Relaxed surfaces of P2Te2S (R-3m)

Miller indices refer to the conventional cell with roughly a = 3.7 Å, c = 27.0 Å. A slab's termination, or an adsorbate's site, needn't be the most stable one. Unless it was free, the lattice is the bulk crystal's, which may come from another functional.

A (01-18) slab (12 P, 6 S and 12 Te atoms), relaxed in r2SCAN+rVV10 with the first 10 atoms held:
30
Lattice="3.7647 0 0 0 12.8896 0 0 0 27.187" pbc="T T F"
Te 0 0.383 11.944
P 1.882 2.274 12.2
S 0 4.093 12.39
P 1.882 5.912 12.58
Te 0 7.804 12.836
Te 1.882 11.073 14.351
P 0 0.075 14.607
S 1.882 1.894 14.797
P 0 3.713 14.987
Te 1.882 5.605 15.243
Te 0 4.268 7.173
P 1.882 6.088 7.502
S 0 8.613 7.468
P 1.882 10.796 7.722
Te 0 12.549 7.753
P 0 8.444 9.482
Te 1.882 2.424 9.605
S 1.882 6.152 9.564
P 0 4.281 9.882
Te 1.882 10.187 10.199
Te 0 8.69 16.988
P 1.882 1.706 17.305
Te 0 3.563 17.582
S 0 12.725 17.623
P 1.882 10.432 17.705
Te 1.882 6.328 19.434
P 0 8.081 19.465
S 1.882 10.264 19.719
P 0 12.789 19.685
Te 1.882 1.719 20.014

A (01-15) slab (12 P, 6 S and 12 Te atoms), relaxed in r2SCAN+rVV10 with the first 10 atoms held:
30
Lattice="3.7647 0 0 1.8823 10.9581 0 0 0 29.1758" pbc="T T F"
Te 1.882 4.976 12.792
P 3.765 3.074 12.958
S 1.882 1.258 13.172
P 1.882 10.4 13.387
Te 3.765 8.498 13.552
Te 3.765 3.359 15.624
P 1.882 1.457 15.789
S 1.882 10.599 16.004
P 3.765 8.783 16.218
Te 1.882 6.881 16.383
Te 1.881 8.379 6.684
P 3.764 6.692 7.133
S 1.882 4.549 7.424
Te 1.881 0.343 8.041
P 3.764 2.179 7.988
P 1.881 4.851 9.427
Te 3.765 6.723 9.689
S 3.764 2.683 10.006
P 1.881 0.927 10.71
Te 1.881 10.005 10.82
Te 1.884 1.852 18.356
P 1.883 10.931 18.466
S 3.765 9.174 19.17
Te 3.765 5.134 19.487
P 1.883 7.007 19.749
Te 3.766 0.556 21.135
P 3.766 9.678 21.188
S 1.883 7.309 21.752
P 3.766 5.165 22.043
Te 1.883 3.478 22.492

A (0001) slab (4 P, 2 S and 4 Te atoms), relaxed in r2SCAN+rVV10:
10
Lattice="3.7647 0 0 -1.8823 3.2603 0 0 0 29.8566" pbc="T T F"
Te 0 0 7.124
P 1.882 1.087 8.693
S 0 2.174 10.157
P 0 0 11.618
Te 1.882 1.087 13.195
Te 0 2.174 16.662
P 0 0 18.239
S 1.882 1.087 19.7
P 0 2.174 21.163
Te 0 0 22.732

A (0 1 -1 11) slab (12 P, 6 S and 12 Te atoms), relaxed in r2SCAN+rVV10 with the first 12 atoms held:
30
Lattice="3.7647 0 0 1.8823 15.2794 0 0 0 26.4625" pbc="T T F"
Te 1.882 8.67 11.211
Te 1.882 14.211 11.191
P 1.882 0.759 11.742
S 3.765 2.525 12.216
P 1.882 4.292 12.69
Te 3.765 6.119 13.241
Te 3.765 11.66 13.221
P 1.882 13.488 13.773
S 3.765 15.254 14.247
P 3.765 1.741 14.72
Te 1.882 3.569 15.272
Te 1.882 9.109 15.252
Te 3.765 3.581 7.078
P 1.882 5.333 7.737
S 3.765 7.638 8.185
P 1.882 9.778 8.855
Te 3.765 11.486 9.089
Te 1.882 1.275 9.177
P 3.765 3.084 9.704
S 1.882 4.936 9.777
P 3.765 7.123 10.152
P 3.765 10.656 16.31
S 1.882 12.843 16.686
P 3.765 14.695 16.758
Te 3.765 1.225 17.285
Te 3.765 6.294 17.374
P 1.882 8.002 17.607
S 3.765 10.142 18.277
P 1.882 12.447 18.725
Te 3.765 14.198 19.385

A (11-26) slab (14 P, 7 S and 14 Te atoms), relaxed in r2SCAN+rVV10 with the first 12 atoms held:
35
Lattice="6.5206 0 0 2.1735 10.2336 0 0 0 25.9713" pbc="T T F"
Te 2.174 0.057 11.208
P 7.607 5.404 11.299
S 5.434 6.771 11.84
P 3.26 8.139 12.381
Te 6.521 3.252 12.472
P 4.347 4.711 13.049
Te 7.607 9.598 12.958
S 2.174 6.079 13.59
P 6.521 7.446 14.131
Te 3.26 2.559 14.222
Te 4.347 8.906 14.709
P 1.087 4.019 14.8
Te 3.437 5.281 7.163
P 4.184 0.135 7.386
Te 2.112 1.647 7.715
P 1.419 6.618 7.969
S 5.419 8.644 8.054
P 3.452 9.766 8.803
Te 6.598 4.539 8.892
P 4.418 5.847 9.443
Te 5.436 0.903 9.534
S 2.152 7.334 9.79
P 6.502 8.908 10.683
Te 3.351 3.945 10.813
S 5.473 5.511 15.716
Te 6.509 1.856 15.861
P 3.088 7.133 16.086
Te 7.529 8.503 16.372
P 4.415 3.268 16.878
S 2.051 4.33 17.258
Te 3.481 1.109 17.821
P 5.956 5.913 17.752
P 1.338 2.548 18.009
Te 4.027 7.647 18.307
S 5.228 4.11 18.688
